Relaxed structures from a DFT study of one Pb atom on free-standing pristine monolayer 1T-HfS2

They can include metastable forms and reference structures, such as a clean host or a free molecule. Learned potentials proposed many of the starting structures, and made any amorphous part.

A slab (Hf16PbS32), relaxed in r2SCAN+rVV10:
49
Lattice="14.5334 0 0 -7.2667 12.5863 0 0 0 17" pbc="T T F"
S 0.971 2.656 6.16
S 11.744 2.657 6.164
S 6.358 11.99 6.158
S 4.573 2.655 6.266
S 8.142 2.655 6.263
S -0.91 5.757 6.288
S 2.769 5.779 6.261
S 6.356 5.768 6.327
S 9.945 5.779 6.26
S -2.738 8.909 6.274
S 0.919 8.909 6.276
S 4.553 8.871 6.261
S 8.161 8.871 6.263
S -4.552 12.068 6.283
S -0.909 12.076 6.276
S 2.732 12.068 6.287
Hf 13.622 1.575 7.354
Hf 0.975 4.759 7.65
Hf 11.738 4.762 7.65
Hf 4.541 10.937 7.65
Hf 2.786 1.611 7.652
Hf 6.354 1.571 7.744
Hf 9.922 1.613 7.653
Hf -4.543 7.872 7.743
Hf -0.909 7.874 7.703
Hf 2.722 7.869 7.746
Hf 8.171 10.942 7.65
Hf -2.724 11.011 7.7
Hf 0.903 11.009 7.704
Hf 4.559 4.733 7.772
Hf 8.151 4.734 7.769
Hf 6.356 7.847 7.769
S 0.848 0.558 9.072
S 11.866 0.559 9.071
S -0.91 3.602 9.071
S 2.691 3.654 9.145
S 10.02 3.655 9.144
S -0.911 9.964 9.146
S 6.356 10.001 9.144
S 4.51 0.533 9.155
S 8.202 0.534 9.153
S 6.356 3.662 9.213
S -2.72 6.789 9.151
S 0.898 6.789 9.154
S 4.531 6.824 9.211
S 8.182 6.825 9.211
S -4.566 9.986 9.155
S 2.745 9.987 9.156
Pb 13.619 1.58 10.842

A slab (Hf16PbS32), relaxed in r2SCAN+rVV10:
49
Lattice="14.5334 0 0 -7.2667 12.5863 0 0 0 17" pbc="T T F"
S 0.939 2.629 6.208
S 4.575 2.642 6.248
S 8.137 2.643 6.248
S 11.775 2.629 6.208
S 6.358 5.729 6.247
S -0.91 5.766 6.241
S -2.731 8.918 6.242
S 0.909 8.918 6.241
S 4.551 8.886 6.207
S 8.164 8.885 6.209
S -4.522 12.087 6.208
S 2.701 12.088 6.207
S 6.357 12.063 6.21
S 2.739 5.759 6.27
S 9.971 5.76 6.271
S -0.911 12.084 6.271
Hf -0.909 1.635 7.543
Hf -6.309 10.984 7.541
Hf 4.488 10.985 7.54
Hf 2.808 1.624 7.639
Hf 9.903 1.624 7.638
Hf 6.355 7.767 7.638
Hf -2.731 4.736 7.682
Hf 0.91 4.737 7.686
Hf 4.532 4.724 7.745
Hf 8.18 4.725 7.75
Hf -4.532 7.858 7.687
Hf -0.911 7.868 7.68
Hf 2.712 7.858 7.683
Hf -2.713 11.011 7.684
Hf 0.89 11.009 7.682
Hf 6.356 1.568 7.751
S 0.888 0.514 9.109
S 8.199 0.522 9.149
S 11.825 0.514 9.109
S -0.911 3.63 9.093
S 2.709 3.652 9.149
S 10.005 3.651 9.149
S -2.729 6.816 9.138
S 0.91 6.818 9.138
S 4.55 6.841 9.147
S 8.161 6.841 9.149
S -4.58 9.987 9.094
S -0.91 9.968 9.138
S 2.76 9.986 9.092
S 6.355 9.987 9.108
S 4.514 0.523 9.15
S 6.355 3.673 9.17
Pb 6.357 12.062 10.793

A slab (Hf16PbS32), relaxed in r2SCAN+rVV10:
49
Lattice="14.5334 0 0 -7.2667 12.5863 0 0 0 17" pbc="T T F"
S 0.808 2.638 6.159
S 4.564 2.639 6.159
S -4.581 11.969 6.162
S 8.167 2.636 6.262
S 11.738 2.635 6.262
S 2.686 5.738 6.284
S 9.953 5.749 6.328
S -0.992 5.76 6.263
S 6.364 5.76 6.263
S -2.777 8.851 6.262
S 0.857 8.889 6.275
S 4.515 8.889 6.275
S 8.149 8.851 6.263
S -0.957 12.047 6.287
S 6.329 12.047 6.287
S 2.686 12.055 6.276
Hf 2.686 1.553 7.352
Hf 0.803 4.737 7.649
Hf 4.569 4.737 7.649
Hf 6.386 1.592 7.651
Hf 9.953 1.551 7.744
Hf 13.52 1.591 7.651
Hf -0.945 7.847 7.744
Hf 6.317 7.847 7.744
Hf 2.686 7.851 7.702
Hf -2.764 10.916 7.651
Hf 8.136 10.916 7.651
Hf 0.875 10.99 7.703
Hf 4.497 10.99 7.703
Hf 8.156 4.71 7.77
Hf 11.749 4.71 7.77
Hf 9.953 7.822 7.771
S 0.929 0.539 9.072
S 4.443 0.539 9.072
S -0.916 3.633 9.144
S 2.686 3.582 9.069
S 6.288 3.633 9.144
S 2.686 9.943 9.146
S -4.581 9.98 9.144
S 8.107 0.512 9.155
S 11.799 0.512 9.155
S 9.953 3.64 9.211
S -2.755 6.801 9.212
S 0.877 6.767 9.154
S 4.495 6.767 9.154
S 8.127 6.802 9.212
S -0.969 9.965 9.154
S 6.341 9.965 9.154
Pb 2.686 1.553 10.841

A slab (Hf16PbS32), relaxed in r2SCAN+rVV10:
49
Lattice="14.5334 0 0 -7.2667 12.5863 0 0 0 17" pbc="T T F"
Pb 2.719 1.576 6.159
S 8.143 2.613 7.844
S 11.835 2.614 7.848
S -0.888 5.748 7.846
S 6.334 5.747 7.844
S -2.734 8.947 7.843
S 0.897 8.912 7.788
S 4.547 8.911 7.786
S 8.18 8.946 7.844
S 2.722 12.073 7.788
S 0.967 2.588 7.929
S 4.481 2.588 7.928
S 2.722 5.733 7.856
S 9.99 5.769 7.852
S -4.543 12.131 7.928
S -0.941 12.081 7.855
S 6.387 12.082 7.855
Hf 2.722 7.89 9.229
Hf 0.925 11.003 9.23
Hf 4.518 11.002 9.228
Hf 6.42 1.536 9.349
Hf 13.554 1.535 9.35
Hf 9.987 1.576 9.257
Hf 8.178 4.722 9.295
Hf 11.801 4.724 9.296
Hf 0.906 4.799 9.35
Hf 4.54 4.796 9.348
Hf -0.913 7.868 9.254
Hf 6.36 7.865 9.253
Hf 9.991 7.862 9.296
Hf -2.661 10.977 9.348
Hf 8.107 10.976 9.348
Hf 2.723 1.574 9.646
S 8.205 0.492 10.737
S 11.776 0.491 10.739
S -0.9 3.666 10.712
S 6.348 3.667 10.714
S 9.989 3.659 10.724
S -2.715 6.826 10.723
S 8.162 6.825 10.722
S 0.921 6.863 10.739
S 4.529 6.862 10.734
S -4.543 9.975 10.713
S -0.865 9.954 10.737
S 2.724 9.965 10.672
S 6.313 9.953 10.735
S 0.846 0.487 10.837
S 4.603 0.489 10.841
S 2.726 3.744 10.839
